Relaxed structures from a DFT study of interstitial H near the interface of HfO2/SiO2 on Si0.75Ge0.25(001) strained to Si

They can include metastable forms and reference structures, such as a clean host or a free molecule. Learned potentials proposed many of the starting structures, and made any amorphous part.

A periodic cell (Ge44H9Hf66O260Si200, charge -1), relaxed in HSE06:
579
Lattice="10.8885 10.8885 0 -10.8885 10.8885 0 1.0626 -0.3853 38.1647" pbc="T T T"
O -7.904 13.776 0.034
O -2.573 8.126 0.144
O 2.836 13.644 0.099
Si -1.413 9.263 0.226
Si 4.037 14.741 0.243
Si -6.61 14.985 0.207
O -2.59 19.01 0.159
Si -1.433 20.143 0.211
Si 1.752 1.897 0.294
Si 2 7.018 0.34
Si -6.818 9.404 0.301
Si 4.054 9.366 0.303
Si 1.588 12.628 0.345
H -5.519 16.077 0.323
Si 1.995 17.961 0.309
Si -3.681 6.977 0.417
Si -3.718 17.849 0.386
Si -1.736 3.558 0.513
Si -3.444 12.691 0.537
Si 7.501 12.688 0.515
Si -1.787 14.44 0.51
Si 0.242 8.126 1.522
Ge -8.047 10.998 1.532
Si 0.237 19.034 1.513
Ge -5.302 8.181 1.643
Ge 5.576 8.159 1.643
Si -2.396 10.934 1.644
Ge 2.816 10.934 1.559
Si 8.503 10.925 1.649
Si 5.67 13.658 1.629
Si 3.053 16.391 1.648
Ge 0.116 2.759 1.744
Ge -2.582 5.38 1.749
Si 3.03 5.438 1.694
Si -5.266 13.659 1.66
Ge -2.615 16.272 1.735
Ge 0.045 13.642 1.768
Si -9.367 9.555 2.949
Si 4.287 12.253 2.944
Si -1.092 17.667 2.949
Si -1.085 6.783 2.978
Si 1.505 9.518 2.988
Ge -3.882 9.612 2.99
Ge 6.998 9.603 2.974
Si -6.589 12.245 2.974
Ge 1.536 15.098 3.002
Si -1.099 1.295 3.145
Si -3.981 4.093 3.145
Ge 1.507 4.227 3.05
Si -6.562 6.802 3.113
Si 4.297 6.79 3.112
Si -3.992 14.969 3.145
Si -1.139 12.177 3.18
Ge -2.494 19.038 4.345
Si -2.534 2.709 4.411
Si -7.988 8.214 4.357
Ge -2.496 8.152 4.357
Si 2.905 8.2 4.381
Si -5.29 10.919 4.404
Si 5.602 10.924 4.383
Ge -7.974 13.619 4.363
Si -2.553 13.609 4.433
Ge 2.921 13.619 4.356
Si 0.18 16.397 4.438
Si -5.25 5.472 4.521
Si 0.163 5.508 4.481
Si 5.634 5.475 4.515
Si -10.632 10.847 4.469
Si 0.244 10.843 4.478
Si 6.976 12.256 5.739
Si 1.556 17.749 5.739
Si 1.579 1.367 5.811
Si -1.184 4.091 5.801
Si 4.246 4.103 5.782
Si -3.86 6.827 5.833
Si 7.028 6.827 5.822
Si 1.553 6.859 5.763
Si -6.616 9.538 5.781
Si -1.157 9.516 5.779
Si 4.271 9.55 5.776
Si 9.735 9.517 5.761
Si -3.92 12.256 5.757
Si 1.576 12.255 5.806
Si -1.166 14.982 5.786
Si 4.247 14.99 5.782
Ge -2.542 10.89 7.139
Ge 8.35 10.888 7.127
Ge -5.288 13.608 7.145
Ge 5.609 13.605 7.138
Si 0.197 2.729 7.166
Si -2.504 5.467 7.189
Ge 2.895 5.478 7.161
Si -5.245 8.188 7.175
Ge 0.172 8.151 7.181
Si 5.649 8.195 7.166
Si -7.937 10.927 7.173
Si 2.954 10.933 7.173
Si 0.201 13.623 7.163
Si -2.493 16.361 7.174
Ge 2.892 16.373 7.152
Ge 0.173 19.038 7.166
Si -1.164 1.365 8.522
Si 1.53 4.105 8.548
Si -6.584 6.811 8.543
Si 4.308 6.817 8.538
Ge -9.333 9.566 8.547
Si -1.16 12.257 8.523
Ge -3.903 15.009 8.543
Si 1.533 14.997 8.545
Ge -3.912 4.118 8.553
Si -1.177 6.797 8.602
Si -3.892 9.535 8.562
Si 6.999 9.538 8.556
Ge 1.557 9.573 8.551
Si -6.606 12.258 8.585
Si 4.286 12.261 8.583
Si -1.174 17.688 8.594
Si 2.935 2.792 9.898
Si 5.617 5.471 9.944
Si -2.541 8.184 9.944
Si 8.351 8.186 9.938
Si -5.209 10.915 9.935
Si 0.135 10.896 9.915
Si 5.682 10.916 9.932
Si 11.021 10.891 9.912
Ge -2.539 13.586 9.949
Si 2.939 13.685 9.898
Si 0.197 16.337 9.948
Si 0.196 5.446 9.952
Si -5.278 5.467 9.953
Ge -7.936 8.17 9.955
Ge 2.956 8.172 9.954
Ge 8.348 13.582 9.951
Si 1.54 1.395 11.126
Si 1.544 12.287 11.127
Si -1.197 4.111 11.282
Si -3.919 6.831 11.28
Si 1.552 6.806 11.327
Si 6.973 6.833 11.276
Si 9.682 9.544 11.35
Si -6.524 9.556 11.285
Si 4.367 9.557 11.283
Si -1.194 15.001 11.28
Si 1.551 17.693 11.329
Si 4.295 4.113 11.353
Si -1.206 9.545 11.35
Si -3.897 12.23 11.396
Si 6.99 12.229 11.399
Si 4.292 15.001 11.361
Ge 0.16 2.655 12.543
Ge -7.943 10.991 12.501
Ge 2.948 10.993 12.501
Ge 0.162 13.547 12.543
Ge -2.571 5.475 12.684
Si 2.967 5.535 12.704
Si 0.194 8.18 12.678
Ge 5.678 8.19 12.748
Ge -2.57 16.365 12.681
Si 2.964 16.424 12.709
Si 0.193 19.068 12.678
Ge -5.213 8.19 12.75
Si -2.562 10.863 12.8
Si 8.326 10.861 12.801
Si -5.241 13.621 12.758
Si 5.648 13.619 12.762
Ge 1.553 4.073 13.881
Si -9.256 9.591 13.869
Si 1.633 9.592 13.868
Ge 1.553 14.962 13.886
Si -1.162 6.848 14.068
Si -6.615 12.22 14.065
Si -1.128 12.204 14.061
Si 4.274 12.218 14.069
Si 9.759 12.202 14.062
Si -3.917 14.993 14.147
Si -1.163 17.736 14.068
Si -6.662 6.914 14.187
Si 4.227 6.913 14.184
Si 6.971 14.993 14.151
Ge -3.862 9.52 14.349
Ge 7.026 9.518 14.349
Si 2.627 2.497 15.228
Si 0.007 5.207 15.219
Si 2.627 13.386 15.23
Si 0.006 16.097 15.222
Si 0.539 0.174 15.293
Si -2.195 2.966 15.31
Si -7.641 8.773 15.343
Si 3.247 8.772 15.342
Si 0.539 11.063 15.293
Si -2.195 13.856 15.308
Si -5.053 5.757 15.447
Si 5.836 5.756 15.446
Si -5.844 10.422 15.385
Si 5.044 10.42 15.387
Si -2.645 7.825 15.629
Si 8.243 7.825 15.628
O 1.553 1.376 15.734
O 1.553 12.264 15.736
O -1.093 4.099 15.783
O -1.095 14.99 15.784
O -3.831 6.744 15.894
O 7.057 6.743 15.894
H 0.765 5.813 16.333
H 0.762 16.705 16.335
O 3.053 3.289 16.579
O -2.737 13.092 16.649
O 3.055 14.176 16.581
O 0.299 10.244 16.7
O 8.153 13.091 16.651
O 0.298 21.133 16.701
O 2.471 8.651 16.817
H 5.283 10.846 16.796
H -5.606 10.851 16.794
O 2.471 19.54 16.818
O 5.125 5.386 16.866
O 5.123 16.278 16.868
O -1.993 8.064 17.123
O -1.993 18.952 17.123
Si 1.274 9.364 17.67
Si 1.273 20.252 17.67
Si 2.583 3.377 18.119
Si 2.584 14.265 18.121
O -4.425 14.419 18.077
O 6.463 14.422 18.075
O 1.064 3.979 18.235
O -0.849 5.912 18.174
Si -3.033 13.598 18.153
Si 7.855 13.6 18.155
O 1.064 14.867 18.234
O -0.85 16.8 18.174
Si 5.309 4.641 18.276
Si 5.309 15.531 18.276
Si -1.099 7.5 18.36
O 0.33 8.253 18.371
Si -1.1 18.387 18.36
O 0.329 19.14 18.37
O -1.67 3.471 18.636
O -1.669 14.358 18.634
O 3.819 4.214 18.784
Si -0.391 4.485 18.807
O -8.931 10.263 18.829
O 1.959 10.264 18.827
O -8.225 12.793 18.752
O 2.665 12.794 18.755
O 3.819 15.104 18.785
Si -0.391 15.373 18.807
O -3.413 12.371 19.108
O 7.471 12.376 19.113
O -4.952 5.568 19.45
O 5.937 5.568 19.448
Si -8.836 11.639 19.679
Si 2.053 11.638 19.68
O -1.871 7.747 19.793
O -1.873 18.635 19.792
O 0.548 1.253 20.049
O 0.549 12.14 20.049
O -4.23 10.068 20.132
O 6.657 10.07 20.133
O -0.179 4.709 20.38
Si -3.364 11.428 20.404
Si 7.524 11.429 20.406
O -0.178 15.596 20.38
O -1.774 11.133 20.618
O 9.114 11.133 20.616
Si -4.516 5.183 20.963
O -7.975 11.459 21.027
O 2.914 11.458 21.028
Si -4.515 16.072 20.962
Si -0.509 1.02 21.219
O -3.076 4.527 21.244
Si -0.508 11.908 21.221
O -3.076 15.416 21.244
Si -1.698 7.981 21.389
Si -1.697 18.869 21.388
Hf -4.899 8.789 21.455
Hf 5.99 8.791 21.457
O 5.267 15.049 21.595
O -5.622 15.05 21.594
O -4.52 6.654 21.665
O 6.37 6.655 21.663
O 3.236 5.759 21.831
O -0.539 8.938 21.785
O -3.834 12.097 21.787
O 7.056 12.096 21.791
O 3.237 16.646 21.832
O -0.537 19.826 21.78
Hf -1.187 4.454 21.989
O -6.742 8.224 22.039
O 4.146 8.225 22.034
Hf -1.186 15.342 21.99
O -0.866 2.404 22.06
O -0.863 13.293 22.061
O -1.582 6.565 22.23
O -3.046 8.551 22.202
O 7.845 8.553 22.202
O -1.581 17.455 22.229
O 2.844 3.146 22.331
O 1.551 7.705 22.313
O 2.845 14.033 22.332
O 1.55 18.591 22.314
Si 3.876 4.369 22.354
Si 3.877 15.257 22.356
O 0.147 0.272 22.498
Si 3.011 7.189 22.532
O 0.149 11.16 22.5
Si 3.01 18.076 22.534
O -5.481 10.252 22.734
O 5.407 10.254 22.737
Hf -7.762 11.92 22.936
Hf 3.129 11.92 22.937
O 0.379 4.8 23.309
Hf 0.694 9.232 23.296
O 0.381 15.688 23.31
Hf 0.693 20.12 23.295
O -8.3 9.954 23.443
O 2.591 9.955 23.446
Hf -3.32 6.629 23.489
Hf -3.318 17.519 23.488
Hf -4.317 11.731 23.679
Hf 6.572 11.733 23.683
O -6.006 12.819 23.728
O 4.884 12.821 23.733
O 1.576 1.816 23.879
O 1.579 12.704 23.882
O 3.832 4.6 24.008
O -4.426 5.004 23.985
O 3.832 15.488 24.009
O -4.426 15.894 23.982
Hf -0.46 1.538 24.114
O -2.043 4.86 24.107
Hf -0.457 12.426 24.117
O -2.042 15.748 24.105
O 3.345 7.211 24.203
O -5.016 7.603 24.209
O 5.873 7.605 24.206
O -2.488 12.864 24.159
O 8.398 12.867 24.162
O 3.343 18.098 24.206
Hf 1.835 3.826 24.335
Hf -6.451 9.191 24.288
Hf 4.439 9.192 24.29
Hf 1.836 14.714 24.337
O 0.567 7.823 24.823
O 0.567 18.712 24.824
Hf -0.471 6.028 24.89
O -2.167 7.434 24.943
O -0.251 10.605 24.896
O 10.634 10.606 24.895
Hf -0.47 16.916 24.891
O -2.166 18.323 24.943
O -4.672 10.149 25.047
O 6.217 10.151 25.052
Hf 5.035 5.913 25.15
O -7.182 11.213 25.223
O 3.709 11.213 25.228
Hf -3.399 14.49 25.171
Hf 7.49 14.491 25.177
Hf 5.035 16.8 25.152
O 0.109 3.06 25.418
O 0.112 13.948 25.42
O 1.37 5.479 25.613
O 1.371 16.368 25.615
O -4.322 12.56 25.679
O 6.568 12.561 25.686
Hf -6.359 13.069 25.861
Hf 4.531 13.07 25.869
O 2.707 2.999 26.047
O 2.709 13.889 26.051
O -5.311 14.889 26.085
O 5.577 14.89 26.09
Hf 2.152 7.31 26.172
O -7.185 8.77 26.187
O 3.705 8.768 26.187
Hf 2.152 18.199 26.172
O -4.194 6.259 26.488
O 6.693 6.261 26.485
O 3.749 6.02 26.666
O -2.282 9.758 26.677
O 8.604 9.76 26.681
O 3.749 16.909 26.669
O -1.106 5.99 26.766
O -1.105 16.879 26.766
Hf -2.59 7.572 26.944
Hf 8.297 7.573 26.945
Hf -4.066 10.634 26.909
Hf 6.821 10.637 26.916
O 1.453 0.766 27.013
O 1.279 9.113 27.033
Hf -0.364 10.417 26.952
Hf 10.522 10.421 26.951
O 1.456 11.653 27.015
O 1.278 20.002 27.033
O -2.909 3.747 27.07
Hf -7.875 10.463 27.076
Hf 3.016 10.462 27.076
O -2.906 14.637 27.061
O -0.965 1.449 27.199
O -0.96 12.335 27.196
Hf 0.932 2.703 27.321
Hf 0.937 13.591 27.323
O -6.198 11.776 27.497
O 4.69 11.779 27.507
O -4.386 8.815 27.718
O 6.498 8.817 27.718
Hf -4.379 4.912 28.061
Hf -4.379 15.799 28.057
O 1.941 6.895 28.225
O -0.916 7.927 28.18
O 1.944 17.785 28.227
O -0.918 18.814 28.18
O -3.629 12.019 28.33
O 7.258 12.022 28.34
O -0.507 3.908 28.355
O -0.504 14.793 28.354
O 2.238 3.778 28.472
Hf -2.018 13.377 28.533
Hf 8.871 13.38 28.541
O 2.241 14.668 28.478
O -5.984 14.567 28.623
O 4.908 14.563 28.63
Hf 3.378 5.46 28.655
O -2.866 6.17 28.706
Hf 3.378 16.351 28.657
O -2.867 17.058 28.702
Hf -0.934 5.85 28.911
Hf -0.935 16.735 28.91
O -5.671 6.393 29.006
O 5.217 6.39 29.003
O -8.121 9.716 29.038
O 2.769 9.711 29.035
O -0.267 10.319 29.029
O 10.617 10.32 29.025
Hf 0.831 8.5 29.139
Hf 0.827 19.389 29.137
Hf -5.298 12.759 29.348
Hf 5.595 12.764 29.366
O 0.91 1.863 29.508
O 0.924 12.748 29.514
Hf -5.118 8.332 29.553
Hf 5.768 8.329 29.552
O -3.589 14.346 29.554
O 7.298 14.349 29.569
O -5.483 10.482 29.801
O 5.405 10.479 29.807
O -7.169 12.39 30.034
O 3.73 12.389 30.055
O 0.177 6.926 30.268
O 0.179 17.81 30.265
Hf 2.347 2.963 30.356
O -1.62 12.748 30.416
O 9.263 12.752 30.427
Hf 2.357 13.851 30.362
O 2.882 5.098 30.53
O -3.505 8.219 30.534
O 7.387 8.224 30.523
O 2.896 15.982 30.536
Hf -7.274 10.369 30.687
Hf 3.611 10.357 30.685
Hf 0.006 11.363 30.743
Hf 10.887 11.363 30.741
O -1.341 4.642 30.904
O -1.342 15.525 30.903
O 0.901 9.345 31.044
O 0.887 20.233 31.039
O -6.471 8.483 31.054
O 4.411 8.474 31.051
O -5.031 13.349 31.372
O 5.853 13.378 31.403
Hf -2.961 14.111 31.551
Hf 7.931 14.12 31.564
O 1.93 0.831 31.748
O 1.063 3.67 31.823
O 1.949 11.72 31.758
O 1.064 14.561 31.819
Si -0.303 4.485 32.123
Si -3.167 8.397 32.102
Si 7.716 8.401 32.093
Si -0.306 15.369 32.123
O 3.515 3.37 32.193
O -3.813 4.913 32.243
O 3.509 14.263 32.221
O -3.83 15.802 32.189
Hf 0.279 7.852 32.312
O -1.713 18.729 32.346
Hf 0.276 18.743 32.306
O 2.403 7.198 32.423
O -1.711 7.827 32.351
O -1.004 10.977 32.433
O 9.873 10.978 32.432
O 2.402 18.086 32.414
O -3.41 9.936 32.496
O 7.465 9.94 32.487
Hf 2.528 5.169 32.626
Si -6.059 13.454 32.64
Hf 2.517 16.063 32.623
Si 4.83 13.476 32.674
O 0.358 5.798 32.77
O -3.071 12.576 32.778
O 7.809 12.582 32.789
O 0.354 16.685 32.768
O -4.378 7.578 32.907
O 6.502 7.576 32.887
O -7.701 9.817 32.851
O 3.217 9.826 32.857
O -6.65 11.968 32.97
O 4.253 11.993 33.029
O 4.734 5.937 33.093
Hf -6.831 7.943 33.121
Hf 4.06 7.936 33.132
Si -2.468 11.126 33.096
Si 8.409 11.126 33.09
Si -8.164 11.342 33.142
Si 2.746 11.347 33.149
O 4.735 16.83 33.096
O -1.126 3.577 33.222
Si 6.385 5.922 33.22
O -1.12 14.455 33.222
Si -4.507 5.931 33.251
O -5.433 14.159 33.952
O 5.426 14.187 34.012
O 0.292 8.708 34.098
O 0.329 19.615 34.083
O 1.909 0.77 34.457
O 1.923 11.654 34.463
O 2.446 5.197 34.578
O 2.451 16.085 34.579
O -3.656 16.717 34.601
O -3.702 5.838 34.664
O 8.265 10.946 34.71
O -2.602 10.953 34.716
Si -0.904 3.421 34.887
Si -0.905 14.304 34.888
O 3.429 7.592 34.982
O 3.437 18.488 34.974
O 0.622 2.876 35.212
O 0.622 13.75 35.222
O -1.595 18.35 35.335
O 3.492 2.527 35.387
O -1.262 4.897 35.42
O -1.625 7.45 35.407
O -2.097 13.381 35.42
O 8.794 13.376 35.412
O -1.23 15.79 35.408
Si -0.131 8.124 35.536
O 3.484 13.401 35.486
Si -5.769 13.667 35.498
Si 5.107 13.661 35.542
Si -0.114 19.029 35.513
Si 1.974 1.963 35.574
Si -2.401 6.048 35.627
Si 2.449 6.435 35.618
O -4.699 12.419 35.619
Si 1.953 12.824 35.596
Si -2.369 16.95 35.575
Si 2.456 17.334 35.604
Si -3.092 12.122 35.724
Si 7.808 12.118 35.723
O 6.197 12.44 35.66
O 0.941 6.968 35.869
O 0.955 17.875 35.869
O -5.425 14.695 36.668
O -0.072 9.185 36.791
O 5.434 14.647 36.798
O -0.089 20.077 36.779
O 1.935 1.32 37.05
O 2.829 5.86 37.086
O -3.017 5.973 37.123
O 1.865 12.128 37.051
O 2.852 16.766 37.073
O -2.988 16.928 37.053
H -5.096 9.56 37.248
H 5.745 9.556 37.25
O -2.799 11.678 37.236
O 8.117 11.668 37.229
H -0.231 3.617 37.342
H -0.232 14.472 37.348
O -6.875 7.922 38.001
O 4.003 7.879 38.017
